Relaxed structures from a DFT study of an N vacancy near the interface of Si3N4 on the polar faces of GaN

They can include metastable forms and reference structures, such as a clean host or a free molecule. Learned potentials proposed many of the starting structures, and made any amorphous part.

A periodic cell (Ga75H21N145Si50, charge +1), relaxed in r2SCAN:
291
Lattice="11.4786 0 0 -0.4415 11.4701 0 -0.2932 -0.2245 23.9293" pbc="T T T"
H 7.25 10.293 0.027
N 10.16 1.235 0.445
N 0.032 6.633 0.544
N 9.182 4.407 0.69
N 1.685 0.435 0.84
N 6.992 1.968 0.8
N 3.837 2.716 0.842
N 0.762 3.571 0.835
N 6.131 4.983 0.77
N 2.167 8.86 0.833
N 10.539 9.638 0.786
N 4.301 11.095 0.783
N 3.057 5.779 0.865
N 8.303 7.357 0.933
N 5.265 8.081 0.898
N 7.418 10.405 1.016
Ga 8.737 2.501 1.253
Ga 9.233 10.974 1.319
Ga 6.529 0.275 1.448
Ga 0.404 1.683 1.357
Ga 5.69 3.173 1.411
Ga 10.95 4.878 1.421
Ga 4.751 6.265 1.417
Ga 1.784 7.032 1.365
Ga 10.134 7.842 1.35
Ga 0.842 10.186 1.386
Ga 3.371 0.904 1.457
Ga 2.583 4.089 1.465
Ga 7.845 5.562 1.466
Ga 3.916 9.341 1.493
Ga 6.998 8.615 1.565
N 0.357 1.743 3.337
N 8.797 2.506 3.272
N 10.967 4.834 3.342
N 10.106 7.847 3.314
N 9.221 10.938 3.3
N 6.533 0.196 3.402
N 3.474 0.949 3.407
N 5.654 3.261 3.372
N 2.57 4.004 3.408
N 7.875 5.55 3.387
N 4.814 6.318 3.389
N 1.692 7.091 3.353
N 3.91 9.365 3.414
N 0.815 10.124 3.363
N 7.003 8.612 3.469
Ga 1.681 0.451 3.986
Ga 10.093 1.238 3.988
Ga 7.012 1.996 3.955
Ga 3.9 2.735 4.026
Ga 0.803 3.51 3.996
Ga 9.211 4.268 3.983
Ga 6.101 5.03 4.021
Ga 3.023 5.808 3.981
Ga -0.051 6.604 4.016
Ga 8.352 7.335 4.019
Ga 2.122 8.863 4.02
Ga 10.532 9.647 3.974
Ga 7.456 10.428 4.006
Ga 5.228 8.084 4.058
Ga 4.344 11.158 4.054
N 7.008 1.985 5.93
N 9.216 4.274 5.939
N 3.02 5.804 5.95
N 10.531 9.645 5.94
N 1.689 0.455 5.962
N 10.096 1.222 5.956
N 3.9 2.742 5.979
N 0.81 3.509 5.955
N 6.115 5.031 5.967
N -0.066 6.583 5.968
N 8.344 7.343 5.966
N 5.228 8.096 5.997
N 2.131 8.874 5.973
N 7.455 10.412 5.963
N 4.343 11.158 6.001
Ga 6.56 0.207 6.593
Ga 3.446 0.964 6.618
Ga 0.382 1.73 6.619
Ga 8.763 2.488 6.578
Ga 5.672 3.238 6.584
Ga 2.578 4.023 6.598
Ga 10.983 4.788 6.586
Ga 7.884 5.551 6.562
Ga 4.781 6.299 6.594
Ga 1.713 7.085 6.593
Ga 10.105 7.877 6.601
Ga 7.004 8.624 6.575
Ga 3.894 9.371 6.61
Ga 0.812 10.15 6.617
Ga 9.219 10.91 6.602
N 8.761 2.488 8.535
N 5.666 3.227 8.539
N 10.998 4.789 8.545
N 7.88 5.561 8.512
N 4.783 6.288 8.546
N 1.717 7.087 8.542
N 6.999 8.623 8.531
N 6.549 0.191 8.561
N 3.448 0.963 8.579
N 0.395 1.725 8.597
N 2.58 4.017 8.562
N 10.11 7.902 8.563
N 3.893 9.354 8.556
N 0.822 10.146 8.597
N 9.22 10.905 8.569
Ga 9.214 4.287 9.106
Ga 6.114 5.008 9.134
Ga -0.05 6.598 9.137
Ga 8.336 7.351 9.114
Ga 5.23 8.078 9.131
Ga 10.094 1.223 9.186
Ga 6.994 1.975 9.181
Ga 3.897 2.746 9.214
Ga 0.838 3.509 9.238
Ga 3.011 5.798 9.201
Ga 2.136 8.856 9.224
Ga 7.449 10.402 9.175
Ga 4.321 11.139 9.174
Ga 1.712 0.441 9.282
Ga 10.552 9.682 9.274
N 9.211 4.318 11.038
N 10.076 1.232 11.127
N 6.119 4.969 11.09
N -0.061 6.634 11.071
N 8.344 7.364 11.061
N 5.247 8.039 11.08
N 4.284 11.088 11.116
N 6.996 1.955 11.157
N 3.894 2.752 11.175
N 0.829 3.524 11.243
N 3.002 5.801 11.154
N 2.152 8.826 11.19
N 7.441 10.396 11.153
N 1.726 0.426 11.272
N 10.566 9.742 11.329
Ga 10.967 4.859 11.647
Ga 7.858 5.563 11.62
Ga 6.481 0.151 11.715
Ga 8.782 2.54 11.683
Ga 4.794 6.244 11.709
Ga 10.11 7.911 11.702
Ga 6.986 8.604 11.655
Ga 5.663 3.203 11.776
Ga 1.677 7.048 11.829
Ga 3.936 9.281 11.752
Ga 3.498 0.96 11.866
Ga 0.357 1.706 11.856
Ga 2.603 4.047 11.926
Ga 9.139 11.001 11.869
Ga 0.948 10.108 12.016
H 3.804 1.111 13.45
H 0.214 1.51 13.393
N 8.986 2.917 13.534
N 6.123 -0.038 13.55
N 10.781 5.212 13.587
N 8.049 5.682 13.574
N 5.027 6.086 13.607
N 6.989 8.261 13.591
N 9.94 7.824 13.661
N 2.94 4.28 13.801
N 1.371 7.14 13.759
N 4.081 8.661 13.756
N 9.056 -0.023 13.925
N 5.578 3.122 13.87
Si 8.355 7.308 13.853
H -0.019 4.551 14.01
N 1.595 9.811 13.964
H 6.547 3.377 14.095
Si 9.168 4.526 14.064
H 4.279 9.603 14.132
Si 5.498 7.583 14.221
Si -0.243 6.839 14.287
Si 4.547 4.633 14.36
H 0.441 2.652 14.451
Si 2.399 8.328 14.492
H 9.352 10.95 14.476
Si 5.606 1.305 14.569
Si 6.992 11.168 14.612
Si 8.86 1.694 14.707
N 0.538 3.399 15.144
N 7.275 1.361 15.262
Si 2.161 3.907 15.271
Si 0.917 10.585 15.261
N 1.533 0.791 15.512
N 9.185 4.304 15.731
N 10.692 10.619 15.693
N 3.361 2.737 15.847
N 4.681 0.443 15.904
N 10.107 1.817 15.916
N 5.805 7.625 15.923
N 6.677 10.152 15.926
N 10.999 6.83 16.017
N 4.683 4.842 16.086
Si 10.605 3.446 16.174
N 2.871 8.023 16.163
Si -0.09 0.787 16.292
Si 3.034 1.17 16.284
H 9.031 5.093 16.347
N 1.911 5.273 16.393
Si 7.172 8.576 16.46
Si 9.7 7.662 16.913
Si 4.45 7.91 16.912
N 1.323 9.997 16.896
Si 5.315 10.848 16.919
Si 4.523 3.35 16.986
H 6.415 2.074 17.061
Si 3.416 5.407 17.201
Si 0.453 5.773 17.154
Si -0.324 10.189 17.32
N 4.299 9.557 17.527
N 11.038 4.23 17.602
Si 2.556 9.143 17.607
N 5.685 2.365 17.717
N 2.604 1.348 17.929
H 6.765 6.039 17.867
N -0.122 0.309 18.014
N 10.301 8.932 17.959
N 9.331 6.46 18.068
N 4.077 6.692 18.102
N 6.866 0.12 18.17
N 3.469 4.009 18.191
N 7.11 8.763 18.173
H 2.088 0.596 18.358
N 0.575 6.766 18.579
H 8.742 2.126 18.652
Si 7.887 5.981 18.816
Si 2.659 2.732 18.937
Si 7.382 10.367 18.898
Si 5.909 1.273 19.147
N 9.649 2.203 19.107
Si 10.047 3.886 19.053
N 8.342 4.419 19.335
N 2.118 8.845 19.335
Si 10.374 0.689 19.426
Si 10.534 6.526 19.356
N 8.981 10.684 19.517
Si 6.503 8.124 19.745
Si 10.101 9.308 19.669
Si 4.272 6.273 19.83
N 4.972 -0.064 19.943
Si 1.588 7.27 19.94
N 1.277 3.027 19.955
N 3.799 2.307 20.124
N 10.909 4.991 20.061
N 5.42 4.898 20.167
N 2.549 5.861 20.253
N 7.485 6.85 20.271
N 9.877 7.775 20.315
N 4.891 7.924 20.276
N 6.637 9.758 20.323
N 6.391 2.467 20.368
Si 7.11 4.025 20.448
N 2.14 0.319 20.506
Si 1.108 4.656 20.604
N -0.026 9.887 20.606
Si 1.723 10.063 20.585
Si 3.773 0.743 20.796
Si 4.887 3.368 20.761
Si 4.776 9.74 20.809
N 10.989 0.936 21.139
Si 1.129 1.599 21.056
H -0.377 10.709 21.118
Si 8.687 7.37 21.485
H 0.159 8.238 21.527
N 0.694 7.37 21.558
N 3.137 9.879 21.678
Si 7.256 10.102 21.927
N 8.359 0.29 22.151
N 7.361 4.295 22.179
N 0.763 4.831 22.312
N 8.201 8.752 22.324
N 4.514 3.639 22.419
N 9.542 6.027 22.367
N 5.526 10.152 22.406
H 7.561 0.83 22.509
N 4.077 0.942 22.471
Si 9.801 1.26 22.507
N 1.676 2.306 22.535
N 10.118 3.035 22.52
H 5.5 6.12 22.567
Si -0.167 6.24 22.651
Si 8.967 4.395 22.843
Si 0.379 3.355 23.043
Si 5.785 4.722 22.951
Si 4.048 10.832 22.965
Si 3.426 2.407 23.05
H 1.932 8.634 23.74
H 10.176 9.399 23.694
H 5.011 7.91 23.807
H 7.953 7.282 23.852

A periodic cell (Ga75H21N145Si50, charge -1), relaxed in r2SCAN:
291
Lattice="11.4786 0 0 -0.4415 11.4701 0 -0.2932 -0.2245 23.9293" pbc="T T T"
H 7.186 10.326 0.022
N 10.162 1.235 0.439
N 0.032 6.626 0.549
N 9.187 4.405 0.68
N 1.68 0.434 0.838
N 6.988 1.967 0.795
N 3.834 2.716 0.839
N 0.764 3.568 0.828
N 6.134 4.983 0.762
N 2.159 8.858 0.824
N 10.532 9.635 0.774
N 4.297 11.092 0.79
N 3.051 5.777 0.859
N 8.299 7.357 0.915
N 5.255 8.08 0.884
N 7.407 10.408 1.006
Ga 8.736 2.499 1.237
Ga 10.129 7.838 1.337
Ga 9.225 10.975 1.299
Ga 6.519 0.279 1.45
Ga 0.398 1.683 1.353
Ga 5.686 3.175 1.399
Ga 10.952 4.874 1.412
Ga 7.847 5.561 1.449
Ga 4.748 6.26 1.4
Ga 1.779 7.03 1.362
Ga 0.833 10.184 1.377
Ga 3.365 0.904 1.45
Ga 2.579 4.086 1.46
Ga 6.991 8.616 1.543
Ga 3.906 9.339 1.486
N 0.345 1.742 3.332
N 8.785 2.502 3.259
N 10.959 4.83 3.332
N 1.681 7.09 3.346
N 10.094 7.846 3.3
N 9.207 10.938 3.281
N 6.516 0.199 3.398
N 3.458 0.949 3.403
N 5.638 3.258 3.36
N 2.557 4.003 3.403
N 7.863 5.547 3.37
N 4.798 6.316 3.371
N 6.986 8.613 3.449
N 3.891 9.365 3.405
N 0.801 10.123 3.352
Ga 1.666 0.449 3.986
Ga 10.079 1.235 3.983
Ga 6.999 1.998 3.951
Ga 3.885 2.734 4.026
Ga 0.792 3.508 3.997
Ga 9.202 4.263 3.968
Ga 6.084 5.028 4.004
Ga 3.009 5.806 3.98
Ga -0.065 6.601 4.007
Ga 8.337 7.334 4.001
Ga 5.21 8.082 4.042
Ga 2.104 8.861 4.019
Ga 10.516 9.648 3.963
Ga 7.443 10.431 3.99
Ga 4.326 11.157 4.051
N 10.077 1.22 5.946
N 6.987 1.987 5.92
N 9.202 4.266 5.915
N 6.082 5.027 5.942
N 2.995 5.803 5.944
N -0.085 6.58 5.95
N 8.317 7.34 5.939
N 10.508 9.647 5.92
N 7.435 10.42 5.938
N 1.665 0.454 5.96
N 3.876 2.74 5.976
N 0.792 3.509 5.951
N 5.194 8.093 5.972
N 2.104 8.872 5.966
N 4.32 11.158 5.993
Ga 7.858 5.536 6.528
Ga 6.97 8.631 6.541
Ga 6.537 0.208 6.592
Ga 3.424 0.962 6.625
Ga 0.36 1.732 6.626
Ga 8.744 2.486 6.576
Ga 5.649 3.238 6.585
Ga 2.555 4.024 6.609
Ga 10.962 4.789 6.586
Ga 4.756 6.298 6.592
Ga 1.687 7.083 6.601
Ga 10.083 7.877 6.581
Ga 3.868 9.37 6.61
Ga 0.784 10.147 6.623
Ga 9.197 10.908 6.603
N 6.519 0.194 8.549
N 8.736 2.484 8.523
N 5.635 3.223 8.532
N 10.973 4.795 8.535
N 7.842 5.528 8.45
N 4.75 6.286 8.536
N 1.681 7.086 8.543
N 10.072 7.902 8.519
N 6.945 8.643 8.469
N 3.857 9.357 8.547
N 3.418 0.96 8.579
N 0.366 1.733 8.599
N 2.552 4.022 8.568
N 0.784 10.141 8.593
N 9.194 10.904 8.56
Ga 8.274 7.339 9.02
Ga 9.186 4.291 9.102
Ga 6.088 5.007 9.136
Ga 5.201 8.08 9.129
Ga 10.064 1.222 9.196
Ga 6.97 1.974 9.185
Ga 3.868 2.744 9.224
Ga 2.978 5.806 9.224
Ga -0.101 6.612 9.153
Ga 2.104 8.855 9.235
Ga 7.418 10.395 9.169
Ga 4.294 11.136 9.185
Ga 1.676 0.436 9.287
Ga 0.806 3.522 9.26
Ga 10.512 9.662 9.293
N 8.205 7.332 10.879
N 9.189 4.325 11.018
N 10.044 1.241 11.133
N 6.077 4.959 11.08
N -0.136 6.672 11.071
N 5.194 8.042 11.06
N 7.409 10.392 11.131
N 4.26 11.087 11.122
N 6.977 1.954 11.151
N 3.861 2.747 11.177
N 2.957 5.82 11.177
N 2.118 8.829 11.191
N 1.685 0.423 11.261
N 0.801 3.546 11.263
N 10.52 9.723 11.321
Ga 7.825 5.589 11.618
Ga 6.956 8.578 11.644
Ga 6.463 0.145 11.723
Ga 8.759 2.568 11.698
Ga 10.927 4.902 11.671
Ga 4.769 6.253 11.724
Ga 5.638 3.197 11.77
Ga 9.915 7.885 11.778
Ga 3.906 9.274 11.773
Ga 3.458 0.951 11.878
Ga 0.328 1.716 11.858
Ga 1.594 7.067 11.857
Ga 9.108 10.992 11.863
Ga 2.592 4.06 11.952
Ga 0.901 10.097 12.011
H 3.696 1.081 13.442
H 0.205 1.526 13.398
N 8.964 2.972 13.548
N 8.119 5.787 13.502
N 6.15 -0.007 13.565
N 10.788 5.276 13.615
N 5.074 6.099 13.61
N 7.038 8.305 13.556
Si 8.586 7.472 13.693
N 3.007 4.284 13.821
N 1.344 7.175 13.791
N 4.103 8.659 13.754
N 9.07 -0.008 13.918
N 5.619 3.111 13.859
H 6.602 3.354 14.038
H 0.004 4.617 14.014
N 1.623 9.831 13.957
Si 9.157 4.609 14.072
H 4.299 9.599 14.134
Si 5.591 7.601 14.221
H 0.493 2.707 14.437
Si 4.624 4.644 14.368
Si -0.195 6.812 14.527
Si 2.422 8.338 14.506
H 9.381 10.976 14.463
Si 5.676 1.317 14.61
Si 7.017 11.142 14.633
Si 8.887 1.716 14.699
N 9.786 7.754 14.875
N 0.602 3.444 15.138
N 7.321 1.362 15.292
Si 2.243 3.894 15.293
Si 0.959 10.619 15.251
N 1.585 0.825 15.518
N 9.241 4.361 15.742
N 10.733 10.673 15.659
N 4.725 0.441 15.922
N 10.155 1.854 15.884
N 3.446 2.722 15.856
N 5.822 7.644 15.92
N 6.689 10.146 15.953
N 4.812 4.806 16.099
Si 10.655 3.483 16.16
N -0.169 6.662 16.216
N 2.896 8.023 16.178
Si -0.05 0.819 16.283
Si 3.09 1.165 16.295
H 9.111 5.14 16.38
N 2.071 5.185 16.471
Si 7.276 8.534 16.49
Si 9.777 7.6 16.665
Si 4.492 7.928 16.91
N 1.35 10.02 16.887
Si 5.354 10.825 16.928
Si 4.62 3.314 16.991
H 6.493 2.017 17.078
Si 3.573 5.375 17.23
Si 0.633 5.649 17.269
Si -0.316 10.185 17.274
N 4.304 9.567 17.544
N -0.359 4.133 17.647
Si 2.569 9.139 17.596
N 5.772 2.336 17.731
H 6.789 6.038 17.842
N 2.651 1.35 17.941
N 10.346 8.887 17.869
N -0.107 0.311 17.996
N 9.376 6.449 17.977
N 4.165 6.691 18.12
N 6.904 0.105 18.198
N 3.608 3.979 18.229
N 7.043 8.764 18.209
H 2.085 0.617 18.342
H 8.747 2.095 18.629
N 0.668 6.675 18.68
Si 7.941 6 18.753
Si 2.724 2.732 18.947
Si 7.395 10.331 18.91
N 9.627 2.168 19.134
Si 10.059 3.85 19.054
Si 5.97 1.256 19.167
N 8.359 4.425 19.305
Si 10.55 6.495 19.286
N 2.15 8.83 19.34
Si 10.381 0.658 19.406
N 9.013 10.638 19.489
Si 10.144 9.257 19.565
Si 6.52 8.118 19.752
Si 4.312 6.282 19.856
N 5.013 -0.064 19.975
N 1.323 3.032 19.951
Si 1.635 7.261 19.997
N 10.896 4.964 20.071
N 3.816 2.299 20.17
N 5.457 4.9 20.204
N 7.521 6.841 20.246
N 2.614 5.864 20.313
N 9.924 7.743 20.272
N 4.918 7.919 20.328
N 6.423 2.475 20.379
Si 7.128 4.055 20.425
N 6.661 9.752 20.359
N 2.165 0.312 20.51
N -0.003 9.87 20.543
Si 1.111 4.657 20.593
Si 1.74 10.056 20.564
Si 3.798 0.73 20.811
Si 4.921 3.359 20.772
Si 4.811 9.732 20.827
Si 1.15 1.596 21.04
N 11.01 0.93 21.128
H -0.381 10.664 21.072
Si 8.728 7.361 21.446
H 0.174 8.241 21.542
N 0.729 7.388 21.614
N 3.158 9.881 21.681
Si 7.293 10.08 21.94
N 8.387 0.276 22.146
N 7.382 4.305 22.173
N 0.776 4.829 22.311
N 8.249 8.731 22.322
N 4.538 3.632 22.43
N 9.564 6.027 22.366
N 5.551 10.141 22.44
H 7.581 0.822 22.472
N 4.089 0.934 22.491
Si 9.823 1.256 22.485
N 1.685 2.3 22.532
N 10.132 3.03 22.516
H 5.513 6.128 22.575
Si -0.152 6.241 22.651
Si 8.984 4.398 22.829
Si 5.804 4.726 22.937
Si 3.436 2.406 23.043
Si 0.39 3.351 23.032
Si 4.062 10.823 22.969
H 1.919 8.624 23.731
H 10.16 9.388 23.682
H 7.96 7.289 23.832
H 4.996 7.913 23.794

A periodic cell (Ga75H21N145Si50, charge +1), relaxed in HSE06:
291
Lattice="11.4786 0 0 -0.4415 11.4701 0 -0.2932 -0.2245 23.9293" pbc="T T T"
H 7.252 10.287 0.027
N 10.163 1.234 0.444
N 0.031 6.633 0.536
N 9.185 4.407 0.685
N 6.996 1.966 0.818
N 3.84 2.716 0.837
N 0.764 3.571 0.829
N 6.134 4.982 0.766
N 2.168 8.86 0.838
N 10.54 9.637 0.793
N 4.304 11.091 0.776
N 1.688 0.434 0.857
N 3.058 5.779 0.884
N 8.307 7.358 0.934
N 5.268 8.08 0.904
N 7.42 10.401 1.014
Ga 8.741 2.501 1.252
Ga 9.233 10.973 1.32
Ga 6.532 0.269 1.448
Ga 0.406 1.684 1.356
Ga 5.692 3.174 1.409
Ga 10.953 4.877 1.413
Ga 4.755 6.263 1.419
Ga 1.782 7.032 1.364
Ga 10.137 7.841 1.353
Ga 0.843 10.184 1.394
Ga 3.377 0.904 1.453
Ga 2.584 4.085 1.464
Ga 7.848 5.562 1.461
Ga 3.919 9.34 1.494
Ga 7.002 8.614 1.569
N 0.357 1.742 3.336
N 8.801 2.505 3.272
N 10.969 4.832 3.337
N 10.108 7.844 3.317
N 9.222 10.936 3.302
N 6.536 0.191 3.403
N 3.478 0.946 3.405
N 5.655 3.26 3.371
N 2.571 3.999 3.407
N 7.878 5.548 3.384
N 4.818 6.315 3.392
N 1.692 7.089 3.354
N 3.912 9.362 3.415
N 0.817 10.121 3.368
N 7.006 8.61 3.473
Ga 7.015 1.993 3.949
Ga 1.685 0.451 3.98
Ga 10.095 1.235 3.987
Ga 3.902 2.732 4.024
Ga 0.805 3.508 3.993
Ga 9.214 4.266 3.98
Ga 6.105 5.027 4.02
Ga 3.024 5.804 3.975
Ga -0.05 6.6 4.016
Ga 8.354 7.332 4.02
Ga 2.124 8.86 4.02
Ga 10.533 9.644 3.976
Ga 7.458 10.425 4.008
Ga 5.231 8.082 4.059
Ga 4.346 11.155 4.054
N 7.01 1.98 5.926
N 9.218 4.27 5.938
N 3.022 5.8 5.946
N 10.532 9.64 5.941
N 1.691 0.452 5.959
N 10.098 1.217 5.954
N 3.902 2.737 5.977
N 0.812 3.506 5.953
N 6.118 5.027 5.967
N -0.064 6.579 5.967
N 8.346 7.338 5.968
N 5.23 8.092 5.998
N 2.134 8.869 5.973
N 7.457 10.407 5.965
N 4.346 11.154 6.001
Ga 6.561 0.204 6.591
Ga 3.449 0.96 6.615
Ga 0.385 1.726 6.614
Ga 8.765 2.483 6.573
Ga 5.675 3.233 6.579
Ga 2.58 4.019 6.593
Ga 10.986 4.784 6.583
Ga 7.886 5.547 6.563
Ga 4.782 6.295 6.59
Ga 1.716 7.08 6.59
Ga 10.106 7.872 6.601
Ga 7.007 8.619 6.577
Ga 3.896 9.367 6.609
Ga 0.814 10.147 6.613
Ga 9.22 10.906 6.601
N 8.762 2.481 8.531
N 5.667 3.221 8.535
N 11.001 4.784 8.541
N 7.882 5.555 8.515
N 4.784 6.282 8.543
N 1.719 7.081 8.54
N 7.001 8.617 8.535
N 6.551 0.186 8.559
N 3.452 0.956 8.576
N 0.397 1.72 8.592
N 2.583 4.013 8.559
N 10.11 7.895 8.566
N 3.895 9.349 8.555
N 0.823 10.14 8.592
N 9.221 10.9 8.568
Ga 9.218 4.278 9.098
Ga 6.112 5.001 9.128
Ga -0.047 6.591 9.132
Ga 8.338 7.346 9.117
Ga 5.23 8.071 9.128
Ga 10.096 1.218 9.18
Ga 6.995 1.97 9.178
Ga 3.899 2.74 9.209
Ga 0.841 3.504 9.231
Ga 3.013 5.792 9.199
Ga 2.138 8.851 9.22
Ga 7.45 10.398 9.174
Ga 4.324 11.133 9.173
Ga 1.714 0.435 9.275
Ga 10.555 9.678 9.27
N 9.218 4.305 11.03
N 10.079 1.224 11.122
N 6.117 4.958 11.084
N -0.057 6.625 11.067
N 8.345 7.356 11.074
N 5.246 8.03 11.078
N 4.29 11.078 11.116
N 6.998 1.95 11.154
N 3.895 2.744 11.171
N 0.833 3.52 11.235
N 3.005 5.797 11.154
N 2.152 8.819 11.187
N 7.442 10.391 11.155
N 1.727 0.417 11.26
N 10.568 9.736 11.324
Ga 10.971 4.851 11.642
Ga 7.859 5.54 11.601
Ga 6.979 8.602 11.649
Ga 6.482 0.149 11.717
Ga 8.786 2.53 11.678
Ga 4.797 6.236 11.71
Ga 10.122 7.905 11.692
Ga 3.936 9.271 11.748
Ga 0.363 1.701 11.843
Ga 5.662 3.194 11.772
Ga 1.678 7.043 11.829
Ga 3.498 0.95 11.86
Ga 2.607 4.041 11.922
Ga 9.142 10.995 11.864
Ga 0.951 10.104 12.01
H 3.771 1.095 13.444
H 0.224 1.506 13.387
N 8.994 2.907 13.528
N 6.134 -0.019 13.557
N 10.786 5.204 13.583
N 8.05 5.657 13.553
N 5.037 6.072 13.609
N 6.989 8.245 13.587
N 9.933 7.808 13.65
N 2.939 4.282 13.8
N 1.363 7.142 13.758
Si 8.352 7.283 13.773
N 4.082 8.648 13.754
N 9.061 -0.021 13.931
N 5.577 3.112 13.877
H -0.018 4.547 14.011
N 1.596 9.807 13.963
H 6.543 3.374 14.097
Si 9.177 4.516 14.053
H 4.28 9.585 14.132
Si 5.501 7.57 14.222
Si -0.249 6.833 14.285
Si 4.542 4.624 14.365
H 0.454 2.648 14.462
Si 2.398 8.326 14.492
H 9.356 10.955 14.482
Si 5.629 1.316 14.585
Si 6.999 11.175 14.619
Si 8.874 1.693 14.708
N 0.546 3.401 15.147
N 7.291 1.364 15.273
Si 2.165 3.917 15.275
Si 0.927 10.583 15.263
N 1.544 0.789 15.517
N 9.191 4.299 15.719
N 10.704 10.624 15.692
N 3.363 2.746 15.846
N 4.692 0.458 15.905
N 10.123 1.819 15.912
N 5.815 7.625 15.922
N 6.683 10.152 15.928
N 10.983 6.83 16.013
N 4.673 4.846 16.089
Si 10.611 3.449 16.169
N 2.878 8.021 16.161
Si -0.075 0.788 16.291
Si 3.044 1.178 16.283
H 9.036 5.086 16.334
N 1.904 5.278 16.397
Si 7.184 8.576 16.463
Si 9.687 7.668 16.911
Si 4.46 7.915 16.908
N 1.326 9.992 16.893
Si 5.322 10.853 16.918
Si 4.516 3.356 16.991
H 6.406 2.072 17.065
Si 0.438 5.779 17.15
Si 3.408 5.414 17.201
Si -0.319 10.19 17.318
N 4.3 9.561 17.513
N 11.031 4.241 17.597
Si 2.562 9.139 17.599
N 5.675 2.364 17.716
N 2.608 1.359 17.925
H 6.766 6.051 17.872
N -0.115 0.309 18.011
N 10.299 8.935 17.954
N 9.334 6.463 18.069
N 4.077 6.7 18.099
N 6.858 0.126 18.171
N 3.47 4.018 18.196
N 7.107 8.771 18.175
H 2.095 0.606 18.355
N 0.572 6.773 18.572
H 8.74 2.137 18.685
Si 7.892 5.989 18.818
Si 2.666 2.735 18.94
Si 7.379 10.374 18.895
Si 10.05 3.897 19.048
Si 5.896 1.282 19.147
N 9.662 2.212 19.102
N 8.345 4.427 19.337
N 2.124 8.845 19.327
Si 10.381 0.694 19.422
Si 10.536 6.535 19.354
N 8.981 10.693 19.508
Si 6.505 8.13 19.742
Si 10.101 9.315 19.658
Si 4.274 6.28 19.824
N 4.976 -0.063 19.942
Si 1.587 7.271 19.929
N 1.287 3.035 19.956
N 3.81 2.301 20.12
N 10.916 4.998 20.056
N 5.421 4.904 20.175
N 2.549 5.867 20.245
N 7.485 6.854 20.272
N 9.874 7.784 20.312
N 4.893 7.931 20.269
N 6.639 9.763 20.321
N 6.392 2.479 20.36
Si 7.107 4.041 20.445
N 2.141 0.323 20.496
Si 1.112 4.666 20.599
N -0.02 9.893 20.588
Si 1.727 10.067 20.569
Si 3.774 0.736 20.797
Si 4.891 3.367 20.76
Si 4.781 9.748 20.802
N 10.996 0.939 21.137
Si 1.134 1.606 21.051
H -0.369 10.713 21.1
N 0.685 7.366 21.539
Si 8.686 7.374 21.48
H 0.147 8.23 21.499
N 3.142 9.895 21.663
Si 7.261 10.102 21.923
N 8.369 0.286 22.155
N 7.363 4.298 22.176
N 0.764 4.833 22.307
N 8.198 8.75 22.323
N 4.518 3.635 22.416
N 9.541 6.029 22.361
N 5.529 10.154 22.399
H 7.57 0.828 22.496
N 4.075 0.941 22.47
Si 9.809 1.259 22.509
N 1.679 2.309 22.531
N 10.122 3.034 22.521
H 5.494 6.116 22.566
Si -0.172 6.238 22.64
Si 8.969 4.395 22.84
Si 5.787 4.72 22.945
Si 3.428 2.407 23.045
Si 0.38 3.356 23.036
Si 4.053 10.833 22.956
H 1.931 8.638 23.747
H 10.179 9.397 23.703
H 5.017 7.907 23.816
H 7.961 7.289 23.855
